Relaxed structures from a DFT study of S substituting for Si at the Σ5 (310)[001] symmetric tilt grain boundary in fluorite CoSi2

They can include metastable forms and reference structures, such as a clean host or a free molecule. Learned potentials proposed many of the starting structures, and made any amorphous part.

A periodic cell (Co58SSi115), relaxed in r2SCAN with the first 30 atoms held:
174
Lattice="10.6311 0 0 0 8.4046 0 0 0 24.8159" pbc="T T T"
Co 2.725 0.786 0.029
Si 3.656 7.072 0.006
Co 8.019 0.847 0.064
Si 0.061 6.964 0.959
Si 1.296 2.67 1.147
Si 9.299 2.707 1.142
Si 6.72 2.503 1.173
Si 3.938 2.69 1.153
Co 5.468 6.508 1.215
Co 7.831 4.404 1.833
Si 4.041 0.046 1.969
Si 6.635 0.032 1.978
Si 9.235 0.237 1.963
Si 1.421 0.259 1.953
Co 2.629 4.325 1.968
Co 8.079 4.057 22.852
Si 1.355 8.123 22.975
Si 9.35 8.109 22.986
Si 1.401 2.174 23.518
Si 9.254 2.189 23.509
Co 5.449 6.568 23.541
Si 6.733 2.352 23.583
Si 3.936 2.537 23.591
Co 0.077 6.292 23.7
Co 10.608 3.738 24.37
Si 6.377 4.64 24.621
Co 4.04 4.792 24.641
Si 8.87 5.306 24.746
Si 1.798 5.151 24.792
Si 7.248 7.15 24.793
Co 5.314 1.776 2.72
Co 10.605 1.853 2.803
Si 1.354 5.991 2.818
Si 9.259 5.998 2.78
Si 3.976 5.967 2.873
Si 6.676 6.006 3.003
Si 9.235 3.53 3.615
Co 2.653 7.716 3.631
Si 1.338 3.508 3.662
Si 3.98 3.47 3.668
Si 6.615 3.481 3.654
Co 8 7.726 3.668
Co 10.596 5.186 4.447
Si 1.312 0.986 4.49
Si 3.996 0.982 4.492
Si 6.622 0.977 4.505
Si 9.305 1.004 4.506
Co 5.303 5.146 4.558
Co 2.655 2.643 5.342
Co 7.953 2.663 5.322
Si 1.314 6.863 5.317
Si 3.977 6.862 5.334
Si 9.303 6.873 5.343
Si 6.633 6.875 5.364
Co 5.303 0.147 6.198
Co 10.621 0.149 6.169
Si 1.309 4.346 6.15
Si 3.964 4.316 6.203
Si 6.647 4.333 6.213
Si 9.295 4.343 6.167
Si 1.317 1.824 7.025
Si 9.279 1.832 7.038
Co 2.645 6.021 7.009
Co 7.971 6.04 7.015
Si 3.956 1.808 7.059
Si 6.648 1.82 7.059
Si 1.323 7.702 7.809
Si 9.271 7.737 7.838
Co 0.005 3.515 7.865
Co 5.311 3.504 7.899
Si 3.978 7.69 7.865
Si 6.62 7.696 7.89
Si 1.304 5.225 8.677
Si 3.939 5.162 8.688
Si 6.68 5.168 8.679
Si 9.341 5.245 8.656
Co 2.586 0.938 8.76
Co 7.963 0.968 8.783
Si 9.331 2.645 9.543
Si 3.905 2.691 9.473
Co 10.63 7.03 9.539
Si 1.276 2.66 9.578
Si 6.653 2.738 9.632
Co 5.299 6.788 9.608
Si 3.966 0.083 10.339
Co 8.123 4.386 10.334
Si 6.589 0.083 10.371
Co 2.579 4.353 10.418
Si 1.301 0.248 10.581
Si 9.256 0.246 10.572
Co 5.17 1.83 11.132
Si 1.364 6.187 11.096
Si 9.219 6.212 11.095
Si 6.669 5.882 11.173
Si 3.898 6.057 11.167
Co 10.566 2.009 11.425
Co -0.001 4.643 11.99
Co 6.562 3.62 12.223
Si 4.234 3.762 12.203
Si 1.786 3.171 12.272
Si 8.788 3.293 12.29
Si 3.368 1.243 12.387
Si 6.986 1.333 12.398
Co 7.888 7.608 12.437
Co 2.611 7.541 12.479
S 10.576 1.31 13.469
Si 1.319 5.698 13.546
Si 9.322 5.747 13.543
Co 5.171 1.867 13.612
Si 6.687 5.703 13.552
Si 3.905 5.888 13.58
Co 2.759 3.991 14.248
Si 9.155 8.133 14.348
Co 8.021 4.058 14.352
Si 1.438 8.154 14.373
Si 4.011 8.363 14.382
Si 6.572 8.357 14.366
Co 5.317 6.614 15.125
Co 0.013 6.592 15.181
Si 1.446 2.442 15.287
Si 6.635 2.447 15.272
Si 9.233 2.433 15.278
Si 3.989 2.409 15.402
Co 7.977 0.701 16.017
Si 1.379 4.915 16.028
Co 2.638 0.689 16.059
Si 4.008 4.925 16.059
Si 6.659 4.934 16.063
Si 9.291 4.923 16.058
Co 0.03 3.215 16.82
Si 1.324 7.416 16.91
Si 4.013 7.433 16.909
Si 6.631 7.433 16.893
Si 9.313 7.434 16.897
Co 5.331 3.272 16.97
Si 6.655 1.547 17.741
Si 9.305 1.545 17.73
Co 2.678 5.753 17.726
Co 7.971 5.77 17.741
Si 1.335 1.535 17.756
Si 3.998 1.537 17.773
Si 9.31 4.053 18.529
Si 1.338 4.059 18.55
Si 3.984 4.082 18.626
Si 6.663 4.096 18.617
Co 0.006 8.27 18.574
Co 5.328 8.267 18.603
Co 2.658 2.373 19.428
Co 7.982 2.389 19.424
Si 1.349 6.583 19.426
Si 9.306 6.59 19.422
Si 3.991 6.588 19.462
Si 6.664 6.596 19.463
Si 9.303 0.701 20.23
Co 10.619 4.877 20.213
Si 1.358 0.671 20.253
Si 4.012 0.718 20.299
Si 6.644 0.722 20.281
Co 5.316 4.898 20.331
Si 1.279 3.161 21.065
Si 3.927 3.247 21.111
Si 6.696 3.246 21.116
Si 9.332 3.178 21.085
Co 2.675 7.442 21.174
Co 8.028 7.469 21.16
Si 1.32 5.747 21.849
Si 6.735 5.713 21.899
Si 9.333 5.726 21.913
Co 0 1.37 21.96
Co 5.317 1.628 22.035
Si 3.959 5.663 22.056
Co 2.456 4.042 22.777
Si 4.029 8.319 22.784
Si 6.658 8.32 22.753

A periodic cell (Co58SSi115), relaxed in r2SCAN with the first 30 atoms held:
174
Lattice="10.6311 0 0 0 8.4046 0 0 0 24.8159" pbc="T T T"
Co 2.725 0.786 0.029
Si 3.656 7.072 0.006
Co 8.019 0.847 0.064
Si 0.061 6.964 0.959
Si 1.296 2.67 1.147
Si 9.299 2.707 1.142
Si 6.72 2.503 1.173
Si 3.938 2.69 1.153
Co 5.468 6.508 1.215
Co 7.831 4.404 1.833
Si 4.041 0.046 1.969
Si 6.635 0.032 1.978
Si 9.235 0.237 1.963
Si 1.421 0.259 1.953
Co 2.629 4.325 1.968
Co 8.079 4.057 22.852
Si 1.355 8.123 22.975
Si 9.35 8.109 22.986
Si 1.401 2.174 23.518
Si 9.254 2.189 23.509
Co 5.449 6.568 23.541
Si 6.733 2.352 23.583
Si 3.936 2.537 23.591
Co 0.077 6.292 23.7
Co 10.608 3.738 24.37
Si 6.377 4.64 24.621
Co 4.04 4.792 24.641
Si 8.87 5.306 24.746
Si 1.798 5.151 24.792
Si 7.248 7.15 24.793
Co 5.314 1.775 2.719
Co 10.605 1.852 2.805
Si 1.357 5.995 2.814
Si 9.256 6.001 2.772
Si 3.974 5.97 2.872
Si 6.678 6.008 3.002
Si 9.235 3.531 3.612
Co 2.652 7.718 3.632
Si 1.337 3.509 3.658
Si 3.983 3.473 3.665
Si 6.61 3.484 3.651
Co 8.003 7.726 3.668
Co 10.595 5.196 4.435
Si 1.307 0.982 4.498
Si 3.994 0.982 4.489
Si 6.626 0.978 4.5
Si 9.307 1.002 4.515
Co 5.303 5.15 4.557
Co 2.659 2.646 5.338
Co 7.946 2.667 5.317
Si 1.313 6.867 5.321
Si 3.974 6.863 5.337
Si 9.299 6.872 5.349
Si 6.634 6.877 5.362
Si 1.319 4.359 6.126
Si 9.278 4.358 6.143
Co 10.617 0.136 6.192
Co 5.308 0.15 6.19
Si 3.963 4.326 6.202
Si 6.643 4.338 6.218
Si 1.32 1.816 7.009
Si 9.271 1.827 7.026
Co 2.636 6.028 7.019
Co 7.965 6.049 7.027
Si 3.97 1.819 7.051
Si 6.639 1.831 7.057
Co 0.002 3.522 7.797
Si 3.981 7.687 7.84
Co 5.306 3.523 7.908
Si 1.298 7.703 7.863
Si 6.62 7.705 7.894
Si 9.28 7.736 7.879
Si 9.327 5.216 8.648
Co 2.609 0.943 8.74
Si 1.3 5.206 8.67
Si 3.936 5.174 8.699
Si 6.677 5.176 8.697
Co 7.952 0.983 8.776
Si 1.309 2.688 9.482
Si 3.912 2.703 9.483
Si 9.312 2.686 9.476
Si 6.638 2.742 9.646
Co 5.294 6.812 9.63
Co 10.607 6.933 9.606
Si 3.981 0.116 10.269
Si 6.6 0.11 10.38
Co 2.564 4.339 10.438
Co 8.124 4.387 10.361
Si 1.241 0.287 10.489
Si 9.274 0.304 10.557
Si 1.464 6.259 11.109
Si 9.091 6.299 11.113
Co 5.163 1.842 11.172
Si 6.645 5.882 11.195
Si 3.913 6.049 11.18
Co 10.621 2.118 11.286
Co 10.591 4.79 11.792
Si 4.205 3.825 12.242
Co 6.572 3.628 12.253
S 3.522 1.086 12.388
Si 7.009 1.371 12.419
Si 1.642 3.323 12.387
Si 8.87 3.291 12.353
Co 7.871 7.667 12.445
Co 2.65 7.527 12.529
Si 0.013 1.427 13.348
Si 1.292 5.708 13.52
Si 9.331 5.745 13.528
Co 5.162 1.786 13.63
Si 6.695 5.724 13.571
Si 3.914 5.892 13.607
Co 2.761 4.023 14.241
Si 9.207 8.179 14.348
Co 8.016 4.074 14.356
Si 1.396 8.167 14.398
Si 6.59 8.353 14.383
Si 4.005 8.325 14.475
Co 5.327 6.612 15.148
Si 1.376 2.409 15.185
Si 9.288 2.412 15.207
Co 0.009 6.56 15.191
Si 6.635 2.444 15.258
Si 3.96 2.426 15.399
Co 7.975 0.705 16.034
Si 1.383 4.888 16.022
Co 2.64 0.69 16.077
Si 4.005 4.923 16.065
Si 6.657 4.92 16.073
Si 9.292 4.898 16.057
Co 0.032 3.215 16.846
Si 1.321 7.403 16.904
Si 4.011 7.424 16.934
Si 6.639 7.433 16.904
Si 9.313 7.425 16.889
Co 5.323 3.264 16.966
Si 9.307 1.548 17.724
Si 6.651 1.551 17.742
Co 2.676 5.745 17.732
Co 7.97 5.762 17.742
Si 1.332 1.538 17.752
Si 3.998 1.541 17.775
Si 9.304 4.047 18.533
Si 1.343 4.052 18.553
Si 3.986 4.076 18.629
Si 6.657 4.091 18.617
Co 0.007 8.265 18.57
Co 5.33 8.265 18.609
Co 2.659 2.369 19.432
Co 7.979 2.386 19.428
Si 1.346 6.58 19.426
Si 9.308 6.587 19.419
Si 3.991 6.584 19.467
Si 6.666 6.593 19.466
Si 1.355 0.669 20.247
Si 9.306 0.701 20.221
Co 10.617 4.874 20.215
Si 4.012 0.716 20.302
Si 6.644 0.721 20.284
Co 5.317 4.898 20.332
Si 1.279 3.16 21.067
Si 3.927 3.247 21.111
Si 6.696 3.245 21.116
Si 9.332 3.175 21.086
Co 2.672 7.442 21.173
Co 8.032 7.469 21.159
Si 1.32 5.745 21.848
Si 6.734 5.713 21.899
Si 9.334 5.726 21.913
Co 10.63 1.367 21.96
Co 5.317 1.628 22.036
Si 3.96 5.663 22.056
Co 2.456 4.041 22.777
Si 4.029 8.318 22.783
Si 6.659 8.319 22.752

A periodic cell (Co58SSi115), relaxed in r2SCAN with the first 30 atoms held:
174
Lattice="10.6311 0 0 0 8.4046 0 0 0 24.8159" pbc="T T T"
Co 2.725 0.786 0.029
Si 3.656 7.072 0.006
Co 8.019 0.847 0.064
Si 0.061 6.964 0.959
Si 1.296 2.67 1.147
Si 9.299 2.707 1.142
Si 6.72 2.503 1.173
Si 3.938 2.69 1.153
Co 5.468 6.508 1.215
Co 7.831 4.404 1.833
Si 4.041 0.046 1.969
Si 6.635 0.032 1.978
Si 9.235 0.237 1.963
Si 1.421 0.259 1.953
Co 2.629 4.325 1.968
Co 8.079 4.057 22.852
Si 1.355 8.123 22.975
Si 9.35 8.109 22.986
Si 1.401 2.174 23.518
Si 9.254 2.189 23.509
Co 5.449 6.568 23.541
Si 6.733 2.352 23.583
Si 3.936 2.537 23.591
Co 0.077 6.292 23.7
Co 10.608 3.738 24.37
Si 6.377 4.64 24.621
Co 4.04 4.792 24.641
Si 8.87 5.306 24.746
Si 1.798 5.151 24.792
Si 7.248 7.15 24.793
Co 5.312 1.775 2.718
Co 10.604 1.853 2.801
Si 1.353 5.992 2.812
Si 9.254 6.002 2.773
Si 3.971 5.969 2.871
Si 6.674 6.005 3.003
Si 6.607 3.483 3.648
Si 9.23 3.531 3.61
Co 2.649 7.715 3.63
Si 1.333 3.51 3.657
Si 3.978 3.47 3.665
Co 7.995 7.725 3.669
Co 10.59 5.191 4.435
Si 1.308 0.985 4.487
Si 3.988 0.982 4.486
Si 6.613 0.974 4.503
Si 9.297 1.008 4.498
Co 5.296 5.147 4.555
Co 2.651 2.644 5.335
Co 7.939 2.667 5.314
Si 1.307 6.863 5.314
Si 3.965 6.857 5.338
Si 9.292 6.87 5.345
Si 6.625 6.874 5.364
Si 1.311 4.357 6.132
Si 9.275 4.357 6.141
Co 5.287 0.143 6.194
Co 10.61 0.147 6.162
Si 3.954 4.322 6.199
Si 6.633 4.334 6.216
Si 1.307 1.824 7.01
Si 6.619 1.826 7.039
Si 9.267 1.828 7.009
Co 2.631 6.023 7.016
Co 7.959 6.037 7.025
Si 3.943 1.806 7.057
Co 10.626 3.535 7.813
Si 1.302 7.699 7.81
Si 9.26 7.742 7.841
Co 5.29 3.512 7.9
Si 3.963 7.691 7.87
Si 6.599 7.689 7.884
Si 1.287 5.227 8.687
Si 3.915 5.159 8.698
Si 6.674 5.163 8.696
Si 9.327 5.245 8.667
Co 2.562 0.933 8.757
Co 7.928 0.971 8.755
Si 9.289 2.664 9.406
Si 1.263 2.661 9.531
Si 3.883 2.679 9.471
Si 6.625 2.73 9.605
Co 5.278 6.783 9.62
Co 10.615 7.037 9.55
Si 3.931 0.083 10.35
Si 6.565 0.092 10.344
Co 2.558 4.316 10.437
Co 8.133 4.37 10.381
Si 9.248 0.271 10.536
Si 1.248 0.279 10.591
Co 5.159 1.842 11.125
Si 1.307 6.14 11.121
Si 9.212 6.249 11.102
Si 6.662 5.909 11.175
Si 3.858 6.047 11.171
Co 10.487 2.104 11.322
Co 10.494 4.67 12.107
S 8.759 3.274 12.22
Co 6.582 3.611 12.235
Si 4.242 3.771 12.231
Si 1.735 3.106 12.342
Si 3.354 1.26 12.389
Si 6.887 1.264 12.406
Co 7.902 7.651 12.438
Co 2.583 7.543 12.458
Si 0.038 1.415 13.407
Co 5.15 1.906 13.616
Si 1.31 5.716 13.577
Si 6.694 5.708 13.55
Si 3.895 5.904 13.579
Si 9.281 5.899 13.589
Co 2.773 4.018 14.255
Co 8.106 4.05 14.273
Si 1.423 8.173 14.402
Si 9.208 8.22 14.383
Si 4.001 8.373 14.388
Si 6.593 8.356 14.405
Co 5.331 6.613 15.116
Si 1.4 2.411 15.234
Si 6.679 2.453 15.246
Co 0.017 6.593 15.24
Si 9.317 2.39 15.258
Si 3.961 2.414 15.413
Si 1.389 4.895 16.042
Si 6.693 4.918 16.029
Co 2.667 0.681 16.1
Co 7.968 0.702 16.06
Si 4.02 4.929 16.062
Si 9.315 4.894 16.056
Co 0.047 3.218 16.875
Co 5.358 3.275 16.941
Si 1.338 7.417 16.934
Si 4.034 7.423 16.915
Si 6.637 7.422 16.903
Si 9.312 7.435 16.923
Si 9.316 1.548 17.741
Co 2.694 5.75 17.734
Co 7.975 5.75 17.727
Si 1.347 1.532 17.766
Si 4.022 1.549 17.782
Si 6.654 1.554 17.754
Si 9.309 4.05 18.547
Si 1.361 4.06 18.566
Si 4.007 4.074 18.617
Si 6.665 4.091 18.619
Co 0.012 8.271 18.592
Co 5.338 8.263 18.611
Co 2.676 2.374 19.435
Co 7.981 2.389 19.433
Si 1.356 6.581 19.432
Si 9.309 6.582 19.419
Si 4.001 6.585 19.468
Si 6.674 6.589 19.461
Si 9.305 0.703 20.233
Co 10.626 4.877 20.222
Si 1.369 0.675 20.258
Si 4.02 0.714 20.305
Si 6.649 0.719 20.286
Co 5.323 4.897 20.331
Si 1.287 3.159 21.067
Si 3.936 3.249 21.113
Si 6.698 3.245 21.12
Si 9.337 3.178 21.09
Co 2.682 7.441 21.177
Co 8.034 7.465 21.159
Si 1.327 5.748 21.855
Si 6.736 5.712 21.899
Si 9.335 5.725 21.916
Co 0.002 1.368 21.963
Co 5.32 1.627 22.038
Si 3.964 5.66 22.057
Co 2.46 4.04 22.779
Si 4.033 8.32 22.787
Si 6.661 8.317 22.752

A periodic cell (Co58SSi115), relaxed in r2SCAN with the first 30 atoms held:
174
Lattice="10.6311 0 0 0 8.4046 0 0 0 24.8159" pbc="T T T"
Co 2.725 0.786 0.029
Si 3.656 7.072 0.006
Co 8.019 0.847 0.064
Si 0.061 6.964 0.959
Si 1.296 2.67 1.147
Si 9.299 2.707 1.142
Si 6.72 2.503 1.173
Si 3.938 2.69 1.153
Co 5.468 6.508 1.215
Co 7.831 4.404 1.833
Si 4.041 0.046 1.969
Si 6.635 0.032 1.978
Si 9.235 0.237 1.963
Si 1.421 0.259 1.953
Co 2.629 4.325 1.968
Co 8.079 4.057 22.852
Si 1.355 8.123 22.975
Si 9.35 8.109 22.986
Si 1.401 2.174 23.518
Si 9.254 2.189 23.509
Co 5.449 6.568 23.541
Si 6.733 2.352 23.583
Si 3.936 2.537 23.591
Co 0.077 6.292 23.7
Co 10.608 3.738 24.37
Si 6.377 4.64 24.621
Co 4.04 4.792 24.641
Si 8.87 5.306 24.746
Si 1.798 5.151 24.792
Si 7.248 7.15 24.793
Co 5.317 1.775 2.718
Co 10.609 1.853 2.802
Si 1.362 5.997 2.812
Si 9.262 5.999 2.772
Si 3.98 5.967 2.873
Si 6.683 6.009 3.001
Si 6.619 3.481 3.65
Si 9.241 3.533 3.61
Co 2.662 7.716 3.632
Si 1.344 3.509 3.658
Si 3.992 3.474 3.661
Co 8.006 7.725 3.668
Co 10.605 5.194 4.433
Si 1.325 0.99 4.484
Si 4.008 0.979 4.491
Si 6.631 0.978 4.498
Si 9.313 1.002 4.504
Co 5.312 5.148 4.556
Co 2.676 2.65 5.335
Co 7.957 2.665 5.314
Si 1.33 6.861 5.321
Si 3.989 6.863 5.338
Si 9.313 6.875 5.341
Si 6.649 6.87 5.368
Si 1.339 4.365 6.121
Si 9.295 4.356 6.142
Co 0.005 0.146 6.163
Co 5.323 0.144 6.195
Si 3.985 4.319 6.209
Si 6.661 4.341 6.212
Si 1.336 1.819 6.998
Si 3.994 1.819 7.043
Si 9.294 1.829 7.013
Co 2.662 6.021 7.026
Co 7.989 6.042 7.026
Si 6.663 1.82 7.056
Co 0.021 3.536 7.795
Si 1.338 7.711 7.818
Si 9.3 7.735 7.844
Co 5.344 3.518 7.907
Si 4.01 7.682 7.864
Si 6.641 7.695 7.895
Co 2.633 0.942 8.728
Si 1.321 5.22 8.687
Si 3.954 5.162 8.707
Si 6.729 5.159 8.706
Si 9.367 5.245 8.663
Co 7.987 0.965 8.773
Si 1.311 2.667 9.434
Si 9.347 2.65 9.457
Si 3.945 2.688 9.465
Si 6.695 2.733 9.633
Co 5.337 6.78 9.63
Co 0.02 7.028 9.552
Si 4.005 0.101 10.313
Si 6.634 0.089 10.384
Co 8.2 4.345 10.375
Si 1.308 0.269 10.539
Co 2.593 4.314 10.457
Si 9.314 0.276 10.568
Co 5.197 1.856 11.126
Si 1.383 6.199 11.102
Si 9.283 6.189 11.126
Si 6.728 5.864 11.183
Si 3.901 6.077 11.169
Co 10.623 2.112 11.307
Co 0.077 4.66 12.075
S 1.871 3.073 12.169
Si 4.419 3.849 12.23
Co 6.65 3.607 12.253
Si 3.429 1.255 12.357
Si 6.97 1.325 12.422
Si 8.873 3.246 12.406
Co 7.929 7.61 12.439
Co 2.606 7.612 12.452
Si 10.514 1.424 13.394
Co 5.139 1.924 13.611
Si 6.697 5.71 13.565
Si 1.329 5.818 13.586
Si 9.326 5.768 13.583
Si 3.874 5.911 13.569
Co 2.701 3.984 14.166
Co 8.021 4.091 14.392
Si 1.388 8.215 14.375
Si 9.182 8.165 14.393
Si 3.987 8.387 14.394
Si 6.577 8.355 14.382
Co 5.29 6.618 15.112
Si 1.323 2.393 15.234
Co 0.011 6.596 15.24
Si 9.241 2.411 15.267
Si 6.638 2.453 15.271
Si 3.903 2.41 15.382
Si 1.349 4.877 16.022
Si 3.966 4.917 16.019
Co 2.623 0.68 16.087
Co 7.93 0.695 16.06
Si 6.629 4.936 16.072
Si 9.285 4.918 16.089
Co 0.001 3.215 16.879
Co 5.283 3.27 16.936
Si 1.316 7.414 16.938
Si 3.992 7.424 16.912
Si 6.598 7.42 16.9
Si 9.288 7.435 16.92
Si 9.281 1.541 17.746
Co 2.664 5.729 17.712
Si 1.314 1.533 17.762
Si 3.981 1.538 17.773
Si 6.614 1.562 17.752
Co 7.941 5.767 17.752
Si 1.33 4.053 18.566
Si 3.973 4.074 18.628
Si 6.628 4.086 18.606
Si 9.277 4.054 18.553
Co 5.307 8.262 18.607
Co 10.621 8.268 18.594
Co 2.65 2.37 19.433
Co 7.952 2.389 19.434
Si 1.339 6.575 19.425
Si 9.291 6.584 19.427
Si 3.974 6.578 19.456
Si 6.644 6.595 19.473
Si 9.284 0.707 20.235
Co 10.608 4.877 20.222
Si 1.351 0.669 20.255
Si 4.001 0.716 20.304
Si 6.627 0.716 20.285
Co 5.302 4.896 20.33
Si 1.271 3.161 21.069
Si 3.919 3.245 21.113
Si 6.682 3.249 21.121
Si 9.321 3.175 21.086
Co 2.668 7.437 21.172
Co 8.018 7.468 21.164
Si 1.316 5.745 21.85
Si 6.725 5.707 21.899
Si 9.325 5.729 21.919
Co 10.627 1.367 21.962
Co 5.31 1.627 22.038
Si 3.957 5.661 22.058
Co 2.453 4.041 22.779
Si 4.026 8.314 22.782
Si 6.653 8.322 22.757

A periodic cell (Co58SSi115), relaxed in r2SCAN with the first 30 atoms held:
174
Lattice="10.6311 0 0 0 8.4046 0 0 0 24.8159" pbc="T T T"
Co 2.725 0.786 0.029
Si 3.656 7.072 0.006
Co 8.019 0.847 0.064
Si 0.061 6.964 0.959
Si 1.296 2.67 1.147
Si 9.299 2.707 1.142
Si 6.72 2.503 1.173
Si 3.938 2.69 1.153
Co 5.468 6.508 1.215
Co 7.831 4.404 1.833
Si 4.041 0.046 1.969
Si 6.635 0.032 1.978
Si 9.235 0.237 1.963
Si 1.421 0.259 1.953
Co 2.629 4.325 1.968
Co 8.079 4.057 22.852
Si 1.355 8.123 22.975
Si 9.35 8.109 22.986
Si 1.401 2.174 23.518
Si 9.254 2.189 23.509
Co 5.449 6.568 23.541
Si 6.733 2.352 23.583
Si 3.936 2.537 23.591
Co 0.077 6.292 23.7
Co 10.608 3.738 24.37
Si 6.377 4.64 24.621
Co 4.04 4.792 24.641
Si 8.87 5.306 24.746
Si 1.798 5.151 24.792
Si 7.248 7.15 24.793
Co 5.316 1.776 2.719
Co 10.607 1.854 2.804
Si 1.358 5.995 2.813
Si 9.26 6 2.778
Si 3.975 5.97 2.872
Si 6.68 6.008 3.002
Si 9.236 3.531 3.614
Co 2.656 7.718 3.631
Si 1.341 3.509 3.66
Si 3.987 3.473 3.665
Si 6.615 3.483 3.652
Co 8.002 7.727 3.67
Co 10.602 5.193 4.439
Si 1.316 0.988 4.492
Si 3.999 0.983 4.49
Si 6.624 0.977 4.501
Si 9.309 1.002 4.508
Co 5.304 5.151 4.554
Co 2.668 2.647 5.338
Co 7.948 2.665 5.321
Si 1.323 6.865 5.32
Si 3.98 6.865 5.337
Si 9.306 6.875 5.344
Si 6.638 6.874 5.366
Si 1.333 4.362 6.133
Si 9.289 4.354 6.145
Co 5.305 0.149 6.196
Co 10.629 0.145 6.174
Si 3.973 4.323 6.209
Si 6.644 4.339 6.214
Si 1.334 1.821 7.017
Si 9.283 1.826 7.014
Co 2.656 6.03 7.022
Co 7.976 6.038 7.023
Si 3.974 1.824 7.067
Si 6.639 1.829 7.056
Co 0.015 3.526 7.803
Si 1.334 7.716 7.826
Si 9.283 7.738 7.848
Co 5.315 3.525 7.912
Si 3.993 7.694 7.878
Si 6.621 7.687 7.877
Si 1.307 5.22 8.675
Si 3.936 5.167 8.713
Si 6.706 5.165 8.704
Si 9.349 5.234 8.659
Co 2.618 0.951 8.757
Co 7.952 0.966 8.77
Si 9.313 2.66 9.43
Si 1.302 2.686 9.517
Si 3.935 2.696 9.528
Co 0.01 7.012 9.545
Si 6.65 2.746 9.617
Co 5.324 6.792 9.64
Si 6.615 0.094 10.337
Si 3.969 0.092 10.358
Co 8.163 4.338 10.375
Co 2.56 4.351 10.448
Si 9.318 0.258 10.511
Si 1.286 0.293 10.555
Si 1.399 6.224 11.093
Si 9.231 6.206 11.104
Co 5.211 1.828 11.168
Si 6.682 5.843 11.187
Si 3.907 6.051 11.183
Co 10.534 2.107 11.288
Co 0.057 4.678 11.946
Si 4.211 3.758 12.232
Si 1.763 3.081 12.339
Co 6.553 3.663 12.259
S 6.925 1.176 12.398
Si 3.388 1.255 12.408
Si 8.862 3.325 12.408
Co 7.913 7.51 12.466
Co 2.618 7.564 12.466
Si 10.52 1.418 13.352
Si 1.309 5.74 13.545
Co 5.252 1.726 13.629
Si 6.667 5.706 13.583
Si 9.335 5.73 13.551
Si 3.894 5.887 13.591
Co 2.708 4.048 14.261
Co 7.989 4.081 14.374
Si 9.195 8.131 14.378
Si 1.383 8.185 14.362
Si 3.985 8.335 14.398
Si 6.591 8.302 14.436
Si 1.361 2.408 15.179
Si 9.262 2.409 15.216
Co 0.01 6.567 15.216
Co 5.296 6.601 15.153
Si 3.974 2.411 15.334
Si 6.644 2.446 15.293
Co 7.965 0.689 16.043
Si 1.366 4.885 16.036
Co 2.627 0.69 16.059
Si 3.986 4.904 16.057
Si 6.643 4.925 16.086
Si 9.284 4.898 16.068
Co 0.018 3.206 16.848
Si 1.324 7.407 16.91
Si 3.993 7.431 16.92
Si 6.621 7.418 16.915
Si 9.307 7.417 16.908
Co 5.312 3.258 16.962
Si 1.328 1.535 17.746
Si 6.641 1.546 17.748
Si 9.302 1.539 17.729
Co 2.674 5.742 17.734
Si 3.984 1.537 17.752
Co 7.962 5.758 17.757
Si 9.296 4.043 18.538
Si 1.338 4.047 18.551
Si 3.981 4.072 18.628
Si 6.646 4.083 18.618
Co 0.005 8.262 18.576
Co 5.316 8.264 18.607
Co 2.656 2.365 19.428
Co 7.973 2.38 19.428
Si 1.344 6.577 19.427
Si 9.303 6.587 19.427
Si 3.985 6.582 19.466
Si 6.655 6.593 19.471
Si 1.353 0.667 20.249
Si 9.303 0.697 20.226
Co 10.616 4.872 20.214
Si 4.006 0.716 20.3
Si 6.637 0.717 20.284
Co 5.311 4.895 20.334
Si 1.278 3.158 21.064
Si 3.922 3.244 21.109
Si 6.693 3.244 21.116
Si 9.328 3.174 21.086
Co 2.67 7.439 21.174
Co 8.025 7.468 21.161
Si 1.317 5.744 21.848
Si 6.732 5.71 21.899
Si 9.332 5.725 21.913
Co 10.63 1.368 21.96
Co 5.314 1.627 22.036
Si 3.958 5.662 22.058
Co 2.454 4.04 22.776
Si 4.028 8.316 22.781
Si 6.657 8.321 22.755
